Relaxed surfaces of Sr3Mg3Sb4 (I-43d)

Miller indices refer to the conventional cell with roughly a = 10.7 Å. A slab's termination, or an adsorbate's site, needn't be the most stable one. Unless it was free, the lattice is the bulk crystal's, which may come from another functional.

A (110) slab (24 Mg, 32 Sb and 24 Sr atoms), relaxed in r2SCAN with the first 36 atoms held:
80
Lattice="10.6838 0 0 0 15.1091 0 0 0 30.5091" pbc="T T F"
Sb 4.664 3.777 12.407
Sr 8.013 4.722 12.422
Mg 5.342 6.61 12.422
Sb 10.006 11.332 12.407
Sr 2.671 12.276 12.422
Mg 0 14.165 12.422
Sb 8.691 0.959 13.366
Sb 0.678 4.736 13.366
Sb 3.349 8.513 13.366
Sb 6.02 12.291 13.366
Sb 1.993 0 14.325
Sr 5.342 0.944 14.31
Mg 2.671 2.833 14.31
Sb 7.335 7.555 14.325
Sr 0 8.499 14.31
Mg 8.013 10.388 14.31
Sr 4.006 5.666 15.255
Mg 9.348 5.666 15.255
Mg 4.006 13.22 15.255
Sr 9.348 13.22 15.255
Mg 8.013 0.944 16.199
Sr 0 2.833 16.199
Sb 7.335 3.777 16.184
Mg 2.671 8.499 16.199
Sr 5.342 10.388 16.199
Sb 1.993 11.332 16.184
Sb 3.349 2.819 17.143
Sb 0.678 6.596 17.143
Sb 8.691 10.373 17.143
Sb 6.02 14.15 17.143
Sb 10.006 0 18.102
Mg 5.342 4.722 18.088
Sr 8.013 6.61 18.088
Sb 4.664 7.555 18.102
Mg 0 12.276 18.088
Sr 2.671 14.165 18.088
Sr 9.922 5.242 7.89
Sr 3.338 7.719 8.381
Sb 7.521 11.214 8.447
Sb 2.06 3.902 8.557
Mg 8.583 0.676 8.69
Mg 5.132 12.514 8.775
Mg 2.754 1.053 8.946
Sr 10.664 11.364 8.961
Sr 5.192 3.835 9.147
Mg 8.195 8.635 9.138
Sb 5.569 0.184 9.174
Sb 3.126 10.791 9.432
Sb 8.349 3.223 9.549
Sb 0.193 7.788 9.477
Sb 0.397 14.557 9.527
Sb 6.205 6.837 9.706
Mg 1.514 5.567 10.857
Sr 7.784 13.351 10.997
Sr 0.32 2.264 11.236
Mg 6.736 1.751 11.314
Mg 1.58 9.351 11.303
Sr 5.718 9.795 11.256
Mg 1.394 2.026 19.195
Mg 6.922 9.535 19.206
Sr 5.661 1.513 19.273
Sr 0.376 9.092 19.253
Sr 2.442 5.535 19.513
Mg 6.856 13.32 19.652
Sb 0.864 12.049 20.803
Sb 3.008 0.554 20.96
Sb 5.739 4.33 20.982
Sb 5.534 11.099 21.032
Sb 8.468 8.095 21.077
Sb 0.227 3.593 21.335
Mg 2.853 10.251 21.371
Sr 10.534 15.051 21.362
Sr 5.322 7.523 21.548
Mg 8.096 2.724 21.563
Mg 10.474 6.372 21.734
Mg 3.241 3.101 21.819
Sb 7.402 14.985 21.952
Sb 2.179 7.672 22.062
Sr 8.68 11.167 22.128
Sr 4.58 13.645 22.619

A (110) slab (12 Mg, 16 Sb and 12 Sr atoms), relaxed in r2SCAN with the first 15 atoms held:
40
Lattice="9.2524 0 0 -3.0841 8.7233 0 0 0 29.5793" pbc="T T F"
Sr 3.855 0.545 12.422
Sb -0.391 5.989 12.407
Mg -2.313 8.178 12.422
Sb 5.777 3.288 13.366
Sb 4.235 7.65 13.366
Sb 1.151 1.627 14.325
Mg -0.771 3.816 14.31
Sr 2.313 4.907 14.31
Mg 3.855 2.181 15.255
Sr -2.313 6.542 15.255
Sr 6.939 1.636 16.199
Mg 3.855 7.088 16.199
Sb 1.151 8.17 16.184
Sb -0.368 4.362 17.143
Sb 4.258 4.362 17.143
Mg -2.185 6.455 7.048
Sr 2.955 0.492 7.3
Sb 7.342 3.764 8.396
Mg 0.577 2.546 9.067
Sr 0.231 6.041 9.19
Mg 5.018 2.576 9.281
Sb 2.32 8.586 9.351
Sb -2.332 8.488 9.54
Sb 2.756 3.966 10.096
Sr 5.816 5.476 10.906
Sr 7.631 1.481 11.332
Mg 2.534 6.605 11.32
Mg -0.807 7.311 18.047
Sb 5.731 8.208 18.06
Sr 3.846 1.571 18.737
Mg -0.265 2.179 19.072
Sr 2.011 5.594 19.102
Sr 6.286 5.14 19.571
Sb 6.396 1.988 20.845
Sb -0.457 7.806 20.866
Sb 1.775 1.916 21.206
Mg 2.175 8.205 21.631
Sr 5.63 8.52 21.645
Mg 4.109 3.289 21.908
Sb 3.811 5.972 21.909
